Relaxed crystal structures

BiB3O6 (C2), relaxed in r2SCAN+D4:
{"group": "C2", "cell": {"a": 7.184, "b": 4.873, "c": 6.5, "beta": 104.9}, "sites": [["Bi", "2a", 0, 0, 0], ["B", "2b", 0, 0.6905, 0.5], ["B", "4c", 0.7481, 0.0413, 0.305], ["O", "4c", 0.707, 0.1937, 0.1227], ["O", "4c", 0.9082, 0.8731, 0.3172], ["O", "4c", 0.6441, 0.0174, 0.4486]]}

Bi2O3 (P31c), relaxed in r2SCAN+D4:
{"group": "P31c", "cell": {"a": 7.743, "c": 6.036}, "sites": [["Bi", "2b", "1/3", "2/3", 0.46], ["Bi", "6c", 0.197, 0.8527, -0.0344], ["O", "6c", 0.1174, 0.8673, 0.3467], ["O", "6c", 0.5036, 0.5821, 0.6631]]}

Bi2O3 (R-3c), relaxed in r2SCAN+D4:
{"group": "R-3c", "cell": {"a": 6.346, "c": 13.685}, "sites": [["Bi", "12c", 0, 0, 0.1341], ["O", "18e", 0.25, 0, 0.25]]}

Bi2O3 (C2), relaxed in r2SCAN+D4:
{"group": "C2", "cell": {"a": 10.717, "b": 3.613, "c": 4.349, "beta": 92.45}, "sites": [["Bi", "4c", 0.1337, 0, 0.7861], ["O", "2a", 0, 0.6081, 0], ["O", "4c", 0.2299, 0.0548, 0.2301]]}

Bi2WO6 (Aea2), relaxed in r2SCAN+D4:
{"group": "Aea2", "cell": {"a": 5.48, "b": 16.44, "c": 5.489}, "sites": [["W", "4a", 0, 0, 0.022], ["Bi", "8b", 0.5233, 0.1729, -0.0087], ["O", "8b", 0.9248, 0.1081, 0.0947], ["O", "8b", 0.2362, 0.25, 0.2753], ["O", "8b", 0.2556, 0.0202, 0.3131]]}

BiBO3 (R-3c), relaxed in r2SCAN+D4:
{"group": "R-3c", "cell": {"a": 5.11, "c": 17.167}, "sites": [["Bi", "6b", 0, 0, 0], ["B", "6a", 0, 0, 0.25], ["O", "18e", 0.2697, 0, 0.25]]}

BiBO3 (R3m), relaxed in r2SCAN+D4:
{"group": "R3m", "cell": {"a": 5.144, "c": 7.923}, "sites": [["Bi", "3a", 0, 0, 0], ["B", "3a", 0, 0, 0.4922], ["O", "9b", 0.1536, 0.8464, 0.4787]]}

BiBO3 (P6322), relaxed in r2SCAN+rVV10:
{"group": "P6_322", "cell": {"a": 5.066, "c": 5.842}, "sites": [["Bi", "2c", "1/3", "2/3", 0.25], ["B", "2a", 0, 0, 0], ["O", "6g", 0.272, 0, 0]]}

BiBO3 (Cc), relaxed in r2SCAN+rVV10:
{"group": "Cc", "cell": {"a": 8.791, "b": 4.803, "c": 6.526, "beta": 113.48}, "sites": [["Bi", "4a", 0.261, 0.2439, 0.72], ["B", "4a", 0.0174, 0.2446, -0.0307], ["O", "4a", 0.1741, 0.3543, 1.0187], ["O", "4a", 0.9012, 0.401, 0.0081], ["O", "4a", 0.991, -0.0211, -0.1158]]}

Bi3AlO6 (R3), relaxed in r2SCAN+D4:
{"group": "R3", "cell": {"a": 5.793, "c": 14.427}, "sites": [["Al", "3a", 0, 0, 0.008], ["Bi", "3a", 0, 0, 0.2992], ["Bi", "3a", 0, 0, 0.5215], ["Bi", "3a", 0, 0, 0.7956], ["O", "9b", 0.2453, 0.3247, 0.0697], ["O", "9b", 0.7663, 0.7304, 0.9157]]}

Bi3AlO6 (R-3), relaxed in r2SCAN+D4:
{"group": "R-3", "cell": {"a": 6.012, "c": 13.218}, "sites": [["Al", "3a", 0, 0, 0], ["Bi", "3b", 0, 0, 0.5], ["Bi", "6c", 0, 0, 0.2197], ["O", "18f", 0.2276, 0.2675, 0.0912]]}
